Relaxed structures from a DFT study of one Cu atom on free-standing monolayer 1H-NbS2 with two S vacancies, one in each face and as close as they can be

They can include metastable forms and reference structures, such as a clean host or a free molecule. Learned potentials proposed many of the starting structures, and made any amorphous part.

A slab (CuNb16S30), relaxed in rev-vdW-DF2:
47
Lattice="13.3287 0 0 -6.6643 11.543 0 0 0 17" pbc="T T F"
S 6.681 0.044 6.371
S 3.286 0.068 6.416
S 10.086 0.089 6.445
S 11.684 2.841 6.425
S 1.681 2.851 6.415
S 4.999 2.91 6.425
S 8.366 2.918 6.423
S -3.317 5.804 6.374
S 0.02 5.799 6.419
S 3.358 5.799 6.377
S 6.69 5.822 6.424
S -5.043 8.739 6.424
S -1.651 8.694 6.416
S 5.098 8.725 6.447
S 1.684 8.692 6.451
Nb 3.383 9.674 7.931
Nb 1.642 0.97 7.954
Nb 5.07 0.976 7.973
Nb 8.288 0.988 7.974
Nb 11.746 0.994 7.987
Nb 0.022 3.848 7.965
Nb 3.359 3.925 7.973
Nb 6.688 3.876 7.972
Nb 10.008 3.931 7.975
Nb -1.675 6.749 7.969
Nb 1.722 6.722 7.975
Nb 4.983 6.716 7.973
Nb 8.394 6.732 7.974
Nb -3.327 9.671 7.964
Nb -0.001 9.709 7.975
Nb 6.716 9.71 7.987
S 3.27 0.069 9.514
S -1.635 2.848 9.53
S 1.674 2.836 9.514
S 4.997 2.909 9.52
S 8.36 2.919 9.526
S 0.019 5.787 9.521
S 6.689 5.817 9.524
S -5.032 8.742 9.529
S -1.661 8.7 9.525
S 5.1 8.707 9.549
S 6.676 0.045 9.583
S 10.07 0.1 9.551
S -3.314 5.807 9.574
S 3.356 5.793 9.576
S 1.65 8.672 9.55
Cu 3.35 9.654 10.629

A slab (CuNb16S30), relaxed in rev-vdW-DF2:
47
Lattice="13.3287 0 0 -6.6643 11.543 0 0 0 17" pbc="T T F"
S 3.259 0.033 6.426
S 6.661 0.007 6.373
S 10.063 0.039 6.425
S 1.675 2.801 6.445
S 11.649 2.8 6.443
S 4.983 2.874 6.422
S 8.34 2.875 6.422
S 3.34 5.772 6.377
S 6.662 5.793 6.429
S 9.984 5.77 6.372
S -1.673 8.663 6.416
S 1.67 8.664 6.419
S 5.054 8.7 6.416
S 8.265 8.7 6.417
S -0.003 5.777 6.452
Nb -0.004 3.812 7.927
Nb 1.632 0.907 7.985
Nb 5.051 0.945 7.975
Nb 8.277 0.946 7.975
Nb 11.693 0.909 7.986
Nb 6.668 3.841 7.973
Nb 3.357 3.905 7.972
Nb 9.972 3.905 7.973
Nb -1.729 6.728 7.975
Nb 1.723 6.729 7.974
Nb 4.962 6.709 7.974
Nb 8.373 6.703 7.974
Nb -3.357 9.624 7.965
Nb 3.359 9.636 7.966
Nb 0 9.656 7.97
Nb 6.663 9.673 7.957
S 3.259 0.023 9.528
S 10.063 0.028 9.529
S 1.69 2.809 9.546
S 11.633 2.808 9.549
S 4.986 2.879 9.526
S 8.336 2.88 9.527
S -0.002 5.814 9.547
S 6.662 5.795 9.518
S -1.683 8.668 9.526
S 1.68 8.669 9.523
S 5.063 8.712 9.516
S 8.257 8.712 9.515
S 6.661 0.003 9.576
S 3.342 5.775 9.576
S 9.981 5.773 9.582
Cu -0.002 3.851 10.628

A slab (CuNb16S30), relaxed in rev-vdW-DF2:
47
Lattice="13.3287 0 0 -6.6643 11.543 0 0 0 17" pbc="T T F"
S -1.655 2.88 6.892
S 1.65 2.87 6.905
S -5.005 8.678 6.905
S 5.004 8.679 6.905
S -3.354 11.538 6.905
S 3.342 11.535 6.892
S 6.66 0.014 7.001
S 5.005 2.895 6.954
S 8.313 2.896 6.956
S 0.002 5.753 6.966
S 3.341 5.766 7.005
S 6.66 5.761 6.954
S 9.982 5.768 7.001
S -1.681 8.666 6.972
S 1.683 8.665 6.966
Nb 11.518 1.045 8.443
Nb 1.794 1.032 8.461
Nb 4.956 0.999 8.523
Nb 8.376 0.996 8.52
Nb -0.002 3.82 8.52
Nb 3.339 3.794 8.526
Nb 9.989 3.791 8.52
Nb 6.656 3.852 8.538
Nb -1.64 6.739 8.538
Nb 1.643 6.747 8.541
Nb 5.048 6.754 8.526
Nb 8.277 6.751 8.523
Nb 6.667 9.473 8.461
Nb -3.354 9.631 8.523
Nb 0.008 9.593 8.538
Nb 3.355 9.634 8.52
S 6.663 0.021 10.061
Cu 13.304 0.014 10.095
S -1.639 2.841 10.091
S 1.63 2.841 10.096
S 4.995 2.888 10.108
S 8.325 2.889 10.1
S 0 5.738 10.102
S 3.347 5.763 10.066
S 6.661 5.773 10.108
S 9.977 5.762 10.061
S -5.023 8.706 10.096
S -1.692 8.672 10.097
S 1.695 8.673 10.102
S 5.019 8.711 10.096
S -3.387 11.54 10.096
S 3.385 11.541 10.091

A slab (CuNb16S30), relaxed in rev-vdW-DF2:
47
Lattice="13.3287 0 0 -6.6643 11.543 0 0 0 17" pbc="T T F"
S 6.645 0.01 6.938
S 1.613 2.83 6.907
S 11.674 2.831 6.908
S 4.977 2.877 6.895
S 8.309 2.878 6.9
S -0.017 5.729 6.897
S 3.328 5.753 6.933
S 6.643 5.764 6.894
S 9.961 5.753 6.94
S -1.71 8.662 6.904
S 1.679 8.663 6.896
S 5.003 8.702 6.907
S 8.287 8.698 6.909
S -3.406 11.53 6.909
S 3.369 11.529 6.908
Cu 6.635 11.541 6.907
Nb 1.774 1.025 8.545
Nb 4.94 0.987 8.478
Nb 8.36 0.984 8.478
Nb -0.02 3.813 8.481
Nb 3.318 3.788 8.475
Nb 6.639 3.842 8.462
Nb 9.975 3.781 8.48
Nb -1.653 6.729 8.464
Nb 1.624 6.739 8.459
Nb 5.026 6.747 8.474
Nb 8.261 6.742 8.479
Nb 6.646 9.463 8.546
Nb -3.369 9.62 8.48
Nb -0.006 9.58 8.462
Nb 3.335 9.623 8.482
Nb 11.506 1.032 8.553
S 6.643 0.002 9.998
S 4.985 2.884 10.045
S 8.297 2.884 10.042
S -0.015 5.744 10.037
S 3.322 5.757 9.997
S 6.641 5.753 10.045
S 9.966 5.758 9.999
S -1.698 8.656 10.03
S 1.665 8.654 10.038
S 1.632 2.862 10.098
S 11.658 2.867 10.105
S 4.985 8.667 10.099
S 8.307 8.668 10.098
S -3.371 11.528 10.098
S 3.329 11.527 10.106

A slab (Nb16S30), relaxed in rev-vdW-DF2:
46
Lattice="13.3287 0 0 -6.6643 11.543 0 0 0 17" pbc="T T F"
S 3.257 0.032 6.945
S 6.66 0.005 6.936
S 10.064 0.017 6.914
S 11.682 2.819 6.914
S 4.976 2.881 6.946
S 0.01 5.756 6.926
S 3.327 5.774 6.921
S 6.657 5.793 6.946
S 9.99 5.772 6.936
S 1.684 8.656 6.925
S 8.265 8.706 6.945
S 1.648 2.819 6.95
S 8.336 2.882 6.966
S -1.68 8.665 6.955
S 5.047 8.706 6.95
Nb 1.646 0.949 8.5
Nb 8.349 0.931 8.502
Nb 5.023 0.96 8.502
Nb 11.611 0.992 8.498
Nb -0.022 3.838 8.501
Nb 10.032 3.847 8.502
Nb 3.333 3.883 8.502
Nb 6.654 3.853 8.503
Nb -1.643 6.7 8.502
Nb 1.669 6.732 8.502
Nb 4.967 6.715 8.502
Nb 8.344 6.712 8.502
Nb -3.355 9.632 8.501
Nb 0.041 9.615 8.502
Nb 3.329 9.642 8.501
Nb 6.666 9.643 8.499
S 8.337 2.882 10.038
S -1.681 8.665 10.048
S 3.255 0.031 10.056
S 6.661 0.005 10.068
S 10.066 0.016 10.085
S 1.647 2.818 10.052
S 11.683 2.817 10.086
S 4.976 2.88 10.059
S 0.01 5.755 10.078
S 3.327 5.774 10.084
S 6.657 5.793 10.059
S 9.99 5.771 10.068
S 1.685 8.657 10.078
S 5.048 8.707 10.051
S 8.264 8.708 10.056
